Relaxed structures: amorphous Al38Ba33Si15Ca14 oxide

A learned potential made each cell by melting and quenching, and DFT then relaxed it at 0 K.

A cell of the glass, with its volume free (Al16Ba14Ca6O56Si6), relaxed in r2SCAN+rVV10:
98
Lattice="11.6123 0 0 0 11.6123 0 0 0 11.6123" pbc="T T T"
O 3.637 6.181 0.048
O 7.475 9.112 0.016
O 10.412 4.157 0.138
Si 0.433 4.523 0.128
Ca 7.905 11.395 0.376
O 5.876 0.492 0.622
Ba 10.986 1.208 0.843
Al 5.074 5.584 0.832
Ca 6.453 2.702 0.858
O 9.091 6.876 0.978
O 10.588 9.429 1.055
Al 7.546 7.822 1.203
Ba 1.752 7.484 1.294
O 6.174 6.819 1.423
O 2.198 1.368 1.64
O 0.87 4.893 1.651
Ba 4.013 11.059 1.938
Al 9.881 8.137 2.001
O 4.899 4.343 2.076
O 8.732 0.555 2.299
O 3.676 8.532 2.51
O 7.889 3.183 2.681
O 8.283 8.568 2.675
Ba 10.126 4.99 2.797
Ba 2.707 3.459 2.912
O 11.162 7.47 2.924
O 10.442 2.428 3.04
Si 8.853 1.954 3.156
Ba 6.545 5.367 3.689
Al 4.077 8.48 4.17
Ba 8.014 10.526 4.318
O 4.452 10.161 4.643
O 8.658 1.489 4.699
O 5.073 1.48 5.013
Ba 11.315 1.298 5.241
O 5.095 7.337 5.178
Ba 0.071 7.979 5.204
O 2.654 7.994 5.185
O 9.718 5.486 5.386
O 2.434 2.821 5.595
Al 5.029 11.452 5.651
O 9.331 8.855 5.935
O 0.72 5.314 6.007
O 0.923 10.626 5.973
O 6.514 4.655 6.072
Al 3.847 1.952 6.269
Al 3.693 7.039 6.273
O 6.459 10.855 6.443
O 3.527 5.281 6.545
Al 2.029 4.242 6.57
Si 10.754 5.047 6.55
Ba 7.354 2.246 6.651
Ca 2.912 9.858 6.66
O 9.366 11.397 6.836
O 3.799 0.277 6.865
O 10.689 3.432 6.885
Ba 7.91 6.75 6.924
Al 5.142 4.601 7.101
Si 9.566 9.838 7.187
O 4.629 2.979 7.454
Al 0.518 10.982 7.623
O 10.489 6.039 7.834
O 3.322 7.807 7.801
O 0.097 1.026 7.885
O 10.985 9.646 7.961
Al 6.963 10.69 8.095
O 1.496 3.707 8.151
Al 0.031 2.746 8.271
O 8.354 9.494 8.275
O 5.627 5.45 8.552
O 1.842 10.419 8.669
O 7.185 0.633 8.83
Ba 0.839 7.422 8.775
Ca 9.462 0.728 9.038
O 6.228 9.749 9.375
O 10.492 2.646 9.553
O 8.353 4.504 9.75
O 7.462 7.04 9.722
Ba 3.452 4.22 9.843
Al 6.835 5.361 9.838
Al 7.852 8.76 9.937
Ca 5.127 0.319 10.147
Ba 4.616 7.996 10.059
O 9.784 8.453 10.241
Si 1.833 10.564 10.297
Ca 9.735 6.21 10.475
Al 9.289 3.308 10.608
O 0.639 9.445 10.725
O 9.973 11.033 10.72
O 1.351 0.413 10.776
O 3.816 1.977 10.804
O 0.536 5.832 10.768
O 3.254 10.147 10.928
Si 10.604 9.593 11.055
O 5.981 4.691 11.195
O 8.47 1.989 11.335
O 1.298 3.208 11.285
Al 2.291 1.724 11.541

A cell of the glass, with its volume free (Al16Ba14Ca6O58Si7), relaxed in r2SCAN+rVV10:
101
Lattice="11.4929 0 0 0 11.4929 0 0 0 11.4929" pbc="T T T"
Si 3.455 0.583 0
Al 5.31 3.086 0
O 4.483 8.29 0.043
O 1.193 7.693 0.32
O 11.384 5.388 0.435
O 9.396 9.738 0.409
O 8.223 0.568 0.459
O 6.835 9.785 0.484
O 4.93 4.806 0.556
O 4.202 1.91 0.712
Si 1.29 6.18 0.787
Al 9.883 1.125 0.863
O 8.513 5.086 1.113
Al 7.933 3.411 1.194
O 2.727 11.184 1.167
Ba 6.782 7.176 1.659
O 9.396 2.554 1.753
O 10.617 0.003 2.015
Ba 3.039 8.481 2.195
Al 9.528 10.09 2.186
O 6.638 3.048 2.315
O 1.753 5.964 2.308
Ba 6.044 0.227 2.378
Ba 3.427 3.987 2.578
Ca 1.177 0.209 2.733
O 1.16 2.599 2.885
O 9.667 8.564 2.996
Ba 10.778 4.654 3.101
O 8.301 10.862 3.195
O 4.873 6.187 3.263
O 5.695 9.252 3.374
O 0.814 9.518 3.724
Ca 9.289 1.344 3.847
Al 6.315 3.004 4.027
O 4.682 2.373 4.097
Al 10.963 8.441 4.188
O 7.272 6.889 4.312
Si 5.885 6.054 4.522
O 11.268 6.759 4.548
Al 1.189 2.266 4.585
Ca 7.962 9.088 4.577
Si 4.952 9.564 4.778
O 2.408 1.022 4.899
O 11.301 1.219 4.898
O 7.284 1.87 4.907
O 6.283 4.508 4.859
O 3.48 8.922 4.859
O 4.885 11.193 4.919
O 9.37 3.6 5.102
Al 4.117 1.231 5.262
Ba 2.142 6.626 5.372
O 1.423 3.745 5.514
Ca 1.854 10.408 5.529
O 10.114 9.017 5.71
O 5.055 6.444 5.88
O 5.959 9.134 6.043
Al 8.275 2.686 6.15
Ba 9.211 5.926 6.152
Al 10.865 1.061 6.596
O 9.157 1.256 6.784
O 4.33 1.684 6.928
Al 5.628 7.661 7.03
O 1.232 8.585 6.971
Si 0.938 3.824 7.114
Al 11.09 9.403 7.134
O 0.135 11.093 7.179
Ba 4.782 4.088 7.284
O 0.055 5.147 7.324
O 0.24 2.351 7.486
O 7.522 3.487 7.522
O 3.152 10.647 7.47
O 7.14 7.115 7.724
O 4.014 7.842 7.762
Ba 5.725 11.176 7.825
Al 2.709 9.035 7.878
Ca 2.409 1.191 8.04
O 2.234 3.794 8.084
O 10.484 8.855 8.652
Ba 0.377 6.849 9.245
Ca 8.352 8.45 9.162
Ba 8.764 1.808 9.358
O 5.625 8.995 9.376
Ba 7.282 5.142 9.455
O 2.484 8.664 9.569
O 4.445 6.178 9.732
Al 4.141 7.928 9.711
O 7.976 10.656 9.714
O 4.347 3.606 10.026
O 9.737 4.015 10.218
O 2.404 0.961 10.32
O 9.136 6.727 10.354
Ba 0.729 3.115 10.453
Si 3.954 5.045 10.741
Ba 0.495 10.208 10.721
O 10.81 1.108 10.909
O 4.75 11.271 10.881
Al 5.408 9.664 10.978
O 7.01 3.016 11.178
O 2.396 5.277 11.27
Al 9.693 5.374 11.307
Si 8.123 10.572 11.311

A cell of the glass, with its volume free (Al16Ba14Ca6O56Si6), relaxed in r2SCAN+rVV10:
98
Lattice="11.5089 0 0 0 11.5089 0 0 0 11.5089" pbc="T T T"
O 10.626 8.355 0.071
Ca 0.737 9.991 0.064
Si 6.127 8.697 0.223
Al 9.246 9.451 0.216
O 1.656 0.63 0.324
O 5.301 4.087 0.265
Ba 3.237 7.472 0.519
O 5.705 10.216 0.487
O 10.191 5.499 1.131
O 10.373 10.911 1.052
O 2.798 5.049 1.431
O 7.15 2.149 1.535
O 5.756 7.794 1.543
Al 6.231 3.661 1.688
Al 2.16 0.277 2.034
Ba 0.716 3.384 1.969
O 7.413 4.95 2
O 2.25 10.008 1.953
O 8.841 9.251 2.104
O 3.775 1.055 2.262
O 9.598 3.051 2.322
Al 9.16 4.746 2.284
Si 9.811 10.562 2.531
Ba 11.048 7.527 2.585
Al 8.371 1.902 2.846
Ca 7.406 7.417 2.956
Ba 4.935 10.209 2.967
O 8.85 0.244 3.086
O 1.143 1.129 3.131
O 5.292 3.548 3.147
Al 4.503 2.012 3.542
O 10.761 9.989 3.706
O 9.153 5.773 3.769
Ba 3.503 5.511 3.908
O 5.68 0.937 4.281
O 1.09 4.167 4.434
O 6.643 8.921 4.44
O 8.026 2.423 4.52
Ca 6.969 4.547 4.64
O 5.915 6.464 4.622
O 1.033 6.777 4.596
O 4.035 8.325 4.751
O 3.502 2.654 4.873
Ca 1.379 1.95 5.137
Si 5.56 7.963 5.245
Ba 1.547 9.353 5.176
Al 6.763 1.619 5.44
Ba 8.614 10.194 5.366
Si 0.913 5.402 5.506
Al 9.544 6.028 5.469
O 9.623 7.722 5.827
O 10.928 5.24 6.162
O 6.071 3.11 6.278
Al 4.29 2.642 6.398
O 8.316 5.146 6.376
O 1.428 0.092 6.657
O 2.071 5.405 6.654
O 7.293 0.606 6.779
O 5.768 8.091 6.837
Ba 9.683 2.87 6.909
O 4.526 1.061 7.022
O 0.67 2.663 7.237
Al 9.943 7.976 7.532
O 9.533 9.668 7.714
O 4.129 3.751 7.752
O 2.387 8.992 7.784
Al 0.702 1.055 7.927
Al 5.999 0.839 7.993
Ca 3.273 11.057 8.049
Al 5.865 3.685 8.099
Al 8.221 5.44 8.105
Ba 3.939 6.778 8.138
O 0.06 7.757 8.137
O 10.525 0.834 8.492
Ca 2.036 3.974 8.47
O 6.498 5.239 8.507
O 8.876 7.006 8.553
Si 1.16 8.764 8.808
Ba 7.039 9.21 8.765
O 6.402 2.271 8.966
Al 10.209 10.68 8.954
O 5.41 11.116 9.046
O 9.075 4.277 9.126
O 1.942 1.149 9.235
O 0.388 10.168 9.226
O 3.027 5.359 10.158
O 1.694 8.187 10.223
Ba 11.046 6.149 10.318
O 9.114 10.606 10.307
O 5.366 7.925 10.483
Si 1.699 1.813 10.718
O 0.395 2.773 10.717
Ba 9.405 1.997 10.759
Ba 7.166 5.853 10.976
O 3.022 2.702 11.053
Ba 5.236 1.084 11.257
O 7.722 8.494 11.351
Al 3.538 4.341 11.492

A cell of the glass, with its volume free (Al16Ba14Ca6O56Si6), relaxed in r2SCAN+rVV10:
98
Lattice="11.5734 0 0 0 11.5734 0 0 0 11.5734" pbc="T T T"
O 2.293 8.435 0.092
Al 1.985 6.722 0.188
Ba 8.381 3.918 0.32
Al 3.849 9.259 0.322
O 10.327 1.115 0.548
O 7.847 10.825 0.64
O 5.794 3.541 0.731
O 0.536 3.904 0.682
Ba 3.34 3.241 0.992
Al 11.307 5.385 1.227
Al 9.023 0.266 1.333
O 7.071 6.23 1.306
O 1.038 6.512 1.62
Ba 0.218 9.273 1.594
O 4.022 9.462 2.08
Ca 11.313 2.461 2.206
O 9.961 7.724 2.443
O 8.472 1.596 2.491
O 10.38 4.866 2.669
O 9.875 11.163 2.791
Al 6.771 6.672 2.914
O 1.794 2.223 2.996
O 6.243 8.326 3.099
O 3.318 4.619 3.429
Si 4.698 8.783 3.404
Ba 6.445 2.86 3.512
Al 9.82 6.343 3.494
O 3.885 7.399 3.74
Si 9.282 0.827 3.768
Ba 2.588 11.413 3.814
Ba 8.632 9.264 4.041
O 8.134 6.536 4.075
O 0.832 9.417 4.088
Al 2.574 3.213 4.176
O 5.931 5.586 4.161
O 10.473 1.754 4.271
Al 4.207 5.795 4.376
Ba 1.363 6.809 4.515
O 3.97 2.158 4.571
O 4.636 9.855 4.622
O 8.266 0.204 4.849
O 10.498 6.396 5.12
O 7.902 3.949 5.326
Al 7.334 5.548 5.338
O 1.792 3.613 5.716
Ba 10.536 3.811 5.725
Si 0.532 9.646 5.685
O 6.117 1.647 5.937
Ca 6.246 10.972 5.872
O 3.657 5.67 6.004
Si 4.528 1.768 6.073
O 10.547 9.442 6.102
O 1.101 11.119 6.101
O 7.657 9.174 6.433
O 3.912 0.334 6.482
O 1.438 8.561 6.512
Al 3.001 4.323 6.851
Ca 9.462 7.56 6.859
O 7.377 6.056 7.044
O 4.114 2.952 7.115
Ca 3.25 9.799 7.138
Ba 9.462 11.423 7.343
O 9.6 2.374 7.494
Ba 1.669 1.397 7.643
Ba 7.132 3.182 7.773
Al 6.915 9.3 8.009
O 5.169 9.1 8.066
O 2.294 4.535 8.442
O 7.181 10.98 8.393
Si 7.043 6.393 8.647
O 10.368 6.979 8.735
O 2.985 7.524 8.876
O 7.576 7.925 8.926
O 5.434 6.374 8.951
O 2.335 10.905 9.084
Al 9.888 2.508 9.204
Ba 0.633 8.774 9.17
Al 4.636 7.933 9.259
Al 2.55 5.938 9.419
O 11.227 1.338 9.525
O 10.657 4.075 9.515
O 7.602 5.314 9.696
Al 10.763 5.793 9.907
O 8.338 2.21 9.956
Ca 1.052 3.301 10.234
O 2.753 1.686 10.311
O 0.969 6.211 10.276
Si 2.56 0.073 10.535
Ba 6.394 0.435 10.573
O 10.533 10.127 10.701
Al 11.152 0.176 10.885
O 5.007 8.321 10.945
O 3.262 5.638 11.09
Ca 5.611 5.649 11.296
O 3.832 10.953 11.313
Ba 8.504 8.267 11.512
O 1.235 11.469 11.501
O 10.183 5.986 11.559

A cell of the glass, with its volume free (Al16Ba14Ca6O58Si7), relaxed in r2SCAN+rVV10:
101
Lattice="11.6958 0 0 0 11.6958 0 0 0 11.6958" pbc="T T T"
O 11.03 3.475 0.13
Ba 11.284 10.384 0.073
Ca 1.04 1.91 0.173
Ba 0.842 5.511 0.21
O 4.926 11.004 0.259
O 8.738 1.881 0.44
O 5.667 6.759 0.61
O 3.585 2.084 0.853
O 6.725 3.516 0.929
O 3.646 4.612 1.024
Al 9.975 7.679 1.033
Ba 3.723 8.71 0.965
O 8.594 6.612 1.093
Al 3.968 0.386 1.242
Ba 7.362 11.329 1.244
Al 9.995 2.817 1.331
O 2.32 11.436 1.254
O 9.332 9.288 1.511
Al 6.983 6.821 1.766
O 10.973 1.616 2.205
Al 3.25 3.3 2.15
O 11.14 7.064 2.259
O 1.537 3.376 2.453
Al 7.392 3.81 2.51
O 9.16 3.806 2.528
O 0.36 9.93 2.525
O 5.076 0.557 2.571
O 7.03 8.293 2.752
Al 1.754 10.932 2.857
O 6.888 5.453 2.953
O 2.99 7.021 2.981
Al 8.517 9.219 3.142
Al 0.57 2.124 3.259
Al 11.428 8.504 3.284
O 4.248 3.212 3.532
O 2.978 9.846 3.498
O 6.963 2.541 3.643
Ca 9.206 6.032 3.591
O 1.503 0.727 3.746
Al 5.361 1.834 3.741
Ca 4.659 5.543 3.736
O 7.967 10.789 3.651
Ca 1.221 5.699 3.967
O 9.846 8.532 4.066
Al 2.582 8.271 4.173
Ba 9.123 1.262 4.465
O 0.863 7.99 4.525
Ba 5.494 10.043 4.714
O 0.056 2.805 4.785
O 10.888 5.331 4.922
O 5.097 0.964 5.203
O 2.781 5.538 5.505
O 3.629 8.122 5.571
Si 10.875 3.885 5.672
O 8.315 6.888 5.692
O 5.277 6.058 5.795
O 9.411 3.299 5.921
Ba 2.238 1.585 6.054
Ca 10.567 7.604 6.055
Si 3.807 6.605 6.226
Ba 7.305 4.693 6.612
O 6.875 9.111 6.688
Al 5.232 1.16 6.91
Si 7.851 7.821 6.964
O 0.097 4.027 7.072
O 0.375 6.691 7.335
O 4.137 11.448 7.334
O 4.36 2.634 7.387
O 6.807 1.257 7.633
O 9.212 8.441 7.65
O 10.95 0.722 7.745
O 3.562 6.756 7.821
O 9.74 5.338 7.953
Si 11.345 5.419 7.97
O 7.127 6.863 8.101
Ba 8.481 10.914 8.091
Ba 2.689 4.442 8.323
O 1.829 0.389 8.41
Ba 5.234 8.54 8.695
Si 0.226 0.049 8.844
Si 3.323 11.455 8.764
Ca 5.856 2.732 9.099
O 11.689 10.18 9.118
Ba 1.417 8.045 9.182
Ba 10.273 2.849 9.329
O 0.216 5.195 9.457
O 3.202 10.021 9.465
O 4.233 0.789 9.689
O 6.725 10.499 9.894
Ba 8.793 6.483 9.976
O 7.824 3.522 10.135
O 11.681 0.805 10.292
O 4.751 4.367 10.398
Al 5.595 11.657 10.469
O 2.116 3.331 10.607
O 6.427 1.472 10.986
O 3.178 6.833 10.993
O 10.864 7.779 11.243
Al 3.652 3.362 11.32
Si 7.452 2.671 11.463
Al 4.448 5.764 11.542

A cell of the glass, with its volume free (Al16Ba14Ca6O56Si6), relaxed in r2SCAN+rVV10:
98
Lattice="11.5121 0 0 0 11.5121 0 0 0 11.5121" pbc="T T T"
O 2.968 1.912 0.267
Al 7.87 1.867 0.398
O 6.062 9.946 0.356
O 9.612 2.212 0.622
O 0.759 9.781 0.574
Ca 8.844 5.951 0.776
O 9.009 9.875 1.023
O 7.252 7.712 1.299
O 0.218 4.054 1.367
O 6.458 5.063 1.363
Ba 1.401 6.344 1.371
O 10.536 7.196 1.397
Al 7.363 9.485 1.477
O 7.065 2.119 1.94
Al 9.9 8.685 1.939
Al 10.281 3.251 1.963
O 4.663 7.414 2.038
Al 6.204 6.6 2.198
Si 1.072 9.9 2.177
Ba 4.233 10.143 2.254
O 8.886 4.264 2.395
Al 7.167 3.863 2.461
Ba 1.819 2.441 2.632
O 1.76 11.294 2.615
O 2.01 8.702 2.767
O 11.097 9.712 2.799
O 6.825 10.366 2.958
O 3.174 4.674 3.173
Ba 9.516 0.259 3.327
O 10.855 2.344 3.353
O 8.942 8.444 3.403
O 6.996 6.17 3.7
O 6.033 3.627 3.8
Ca 6.035 1.385 4.009
Al 4.311 3.875 4.261
Ba 3.411 6.99 4.398
Al 7.874 7.496 4.379
O 3.863 2.175 4.554
Ca 10.946 8.394 4.63
Al 6.655 10.012 4.703
O 6.477 8.332 5.125
O 5.252 10.975 5.126
Ba 2.366 0.017 5.167
O 8.194 10.4 5.449
O 9.086 6.831 5.512
O 10.82 10.558 5.461
O 0.98 7.15 5.572
O 7.628 1.762 5.686
Ba 11.183 4.825 5.694
O 4.516 4.955 5.65
Ba 7.022 4.715 5.926
Si 9.511 10.43 6.386
O 10.003 2.531 6.78
Si 8.633 1.665 6.946
Al 9.154 7.439 7.135
O 1.072 0.759 7.189
O 9.771 9.067 7.281
O 2.894 10.184 7.269
O 9.18 0.16 7.41
Ca 1.164 8.341 7.51
Ba 5.252 0.839 7.604
O 0.849 3.596 7.584
Ba 5.095 8.578 7.592
Al 0.014 2.059 7.675
Ba 3.196 4.512 7.729
O 7.549 7.232 7.797
O 10.336 6.356 7.872
O 7.798 2.206 8.247
O 2.865 7.091 8.21
Al 1.957 11.263 8.31
O 5.214 3.353 8.706
O 7.792 4.844 8.771
O 6.01 10.397 9.017
Al 6.849 3.39 9.148
Si 7.572 6.411 9.21
O 2.917 0.903 9.277
O 10.997 1.641 9.299
O 1.129 10.111 9.352
Si 10.53 6.317 9.502
O 0.416 7.141 9.741
Al 2.229 6.831 9.809
Ca 9.457 3.074 9.85
O 6.207 6.639 9.99
O 8.993 6.931 9.991
Ba 10.077 10.831 10.217
O 10.539 4.929 10.282
O 2.646 5.302 10.516
Ba 1.07 3.227 10.557
Al 6.307 11.124 10.571
O 5.152 0.963 10.707
Si 3.545 0.764 10.795
O 7.322 3.157 10.809
Al 1.953 9.648 10.833
O 7.815 0.417 10.94
O 2.793 8.11 10.878
Ca 5.1 7.958 11.34
O 3.233 10.762 11.313
Ba 4.741 3.908 11.448
